Relaxed surfaces of FeGe (C2/m)

Miller indices refer to the conventional cell with roughly a = 11.6 Å, b = 4.0 Å, c = 4.9 Å, beta = 104.1°. A slab's termination, or an adsorbate's site, needn't be the most stable one. Unless it was free, the lattice is the bulk crystal's, which may come from another functional.

A (100) slab (8 Fe and 8 Ge atoms, net moment 14.3 μB), relaxed in RPBE with the first 11 atoms held:
16
Lattice="3.9626 0 0 0 4.9266 0 0 0 24.4643" pbc="T T F"
Ge 0 2.303 5.91
Fe 1.981 1.046 6.518
Fe 1.981 3.467 6.71
Ge 0 4.772 7.336
Ge 1.981 2.135 8.769
Fe 1.981 4.625 9.016
Fe 0 0.781 10.067
Ge 0 3.271 10.314
Ge 1.981 0.683 11.651
Fe 0 1.962 12.457
Fe 0 4.425 12.457
Ge 1.981 3.216 13.242
Ge 0 0.635 14.67
Fe 0 3.11 14.754
Fe 1.981 4.258 15.735
Ge 1.981 1.859 16.2

A (100) slab with O added as an adsorbate (16 Fe, 16 Ge and 1 O atoms, net moment 28 μB), relaxed in RPBE with the first 22 atoms held:
33
Lattice="3.9626 4.9266 0 -3.9626 4.9266 0 0 0 24.4643" pbc="T T F"
Ge 0 2.303 5.91
Ge 0 7.23 5.91
Fe -1.981 5.973 6.518
Fe 1.981 5.973 6.518
Fe -1.981 3.467 6.71
Fe 1.981 3.467 6.71
Ge 0 4.772 7.336
Ge 0 9.699 7.336
Ge -1.981 7.062 8.769
Ge 1.981 7.062 8.769
Fe -1.981 4.625 9.016
Fe 1.981 4.625 9.016
Fe 0 0.781 10.067
Fe 0 5.708 10.067
Ge 0 3.271 10.314
Ge 0 8.197 10.314
Ge -1.981 5.609 11.651
Ge 1.981 5.609 11.651
Fe 0 1.962 12.457
Fe 0 4.425 12.457
Fe 0 6.888 12.457
Fe 0 9.352 12.457
Ge -1.981 3.232 13.204
Ge 1.981 3.227 13.285
Ge -0.004 0.649 14.638
Ge 0.004 5.575 14.638
Fe -0.024 3.114 14.768
Fe 0.024 8.04 14.768
Fe -1.981 4.377 15.663
Fe 1.981 4.286 15.889
Ge -1.981 6.797 16.214
Ge 1.981 7.053 16.254
O 1.981 5.569 17.251

A (100) slab with O added as an adsorbate (16 Fe, 16 Ge and 1 O atoms, net moment 26.7 μB), relaxed in RPBE with the first 20 atoms held:
33
Lattice="3.9626 4.9266 0 -3.9626 4.9266 0 0 0 24.4643" pbc="T T F"
Ge -1.981 6.79 5.754
Ge 1.981 6.79 5.754
Fe -1.981 4.263 6.217
Fe 1.981 4.263 6.217
Fe 0 3.116 7.199
Fe 0 8.042 7.199
Ge 0 0.64 7.292
Ge 0 5.566 7.292
Ge -1.981 3.241 8.702
Ge 1.981 3.241 8.702
Fe 0 1.962 9.508
Fe 0 4.425 9.508
Fe 0 6.888 9.508
Fe 0 9.352 9.508
Ge -1.981 5.609 10.314
Ge 1.981 5.609 10.314
Ge 0 3.271 11.651
Ge 0 8.197 11.651
Fe 0 0.781 11.898
Fe 0 5.708 11.898
Fe 1.982 4.63 12.868
Fe -1.981 4.65 12.988
Ge -1.981 7.052 13.206
Ge 1.981 7.079 13.212
Ge 0.031 4.782 14.493
Ge -0.03 9.708 14.494
Fe 1.982 3.461 15.232
Fe 1.982 5.976 15.398
Fe -1.981 3.516 15.458
Fe -1.981 5.889 15.55
Ge 0.019 2.268 15.998
Ge -0.018 7.195 15.998
O -1.981 4.66 16.829

A (100) slab with O added as an adsorbate (16 Fe, 16 Ge and 1 O atoms, net moment 28.1 μB), relaxed in RPBE with the first 22 atoms held:
33
Lattice="3.9626 4.9266 0 -3.9626 4.9266 0 0 0 24.4643" pbc="T T F"
Ge 0 2.303 5.91
Ge 0 7.23 5.91
Fe -1.981 5.973 6.518
Fe 1.981 5.973 6.518
Fe -1.981 3.467 6.71
Fe 1.981 3.467 6.71
Ge 0 4.772 7.336
Ge 0 9.699 7.336
Ge -1.981 7.062 8.769
Ge 1.981 7.062 8.769
Fe -1.981 4.625 9.016
Fe 1.981 4.625 9.016
Fe 0 0.781 10.067
Fe 0 5.708 10.067
Ge 0 3.271 10.314
Ge 0 8.197 10.314
Ge -1.981 5.609 11.651
Ge 1.981 5.609 11.651
Fe 0 1.962 12.457
Fe 0 4.425 12.457
Fe 0 6.888 12.457
Fe 0 9.352 12.457
Ge 1.981 3.194 13.247
Ge -1.981 3.253 13.314
Fe 1.981 5.686 14.101
Ge 0.293 0.641 14.703
Ge -0.293 5.568 14.703
Fe 0.016 3.096 14.773
Fe -0.016 8.023 14.773
Fe -1.981 4.507 16.037
Ge 1.981 7.034 16.135
Ge 1.981 2.472 16.189
O -1.981 5.865 17.243

A (100) slab (16 Fe and 16 Ge atoms, net moment 28.4 μB), relaxed in RPBE with the first 20 atoms held:
32
Lattice="3.9626 4.9266 0 -3.9626 4.9266 0 0 0 24.4643" pbc="T T F"
Ge -1.981 6.79 5.754
Ge 1.981 6.79 5.754
Fe -1.981 4.263 6.217
Fe 1.981 4.263 6.217
Fe 0 3.116 7.199
Fe 0 8.042 7.199
Ge 0 0.64 7.292
Ge 0 5.566 7.292
Ge -1.981 3.241 8.702
Ge 1.981 3.241 8.702
Fe 0 1.962 9.508
Fe 0 4.425 9.508
Fe 0 6.888 9.508
Fe 0 9.352 9.508
Ge -1.981 5.609 10.314
Ge 1.981 5.609 10.314
Ge 0 3.271 11.651
Ge 0 8.197 11.651
Fe 0 0.781 11.898
Fe 0 5.708 11.898
Fe -1.981 4.632 12.956
Fe 1.982 4.632 12.956
Ge -1.981 7.051 13.184
Ge 1.981 7.051 13.184
Ge 0 4.761 14.63
Ge 0 9.687 14.631
Fe -1.981 3.454 15.252
Fe 1.982 3.454 15.251
Fe -1.981 5.96 15.442
Fe 1.982 5.96 15.442
Ge 0 2.289 16.047
Ge 0 7.216 16.047
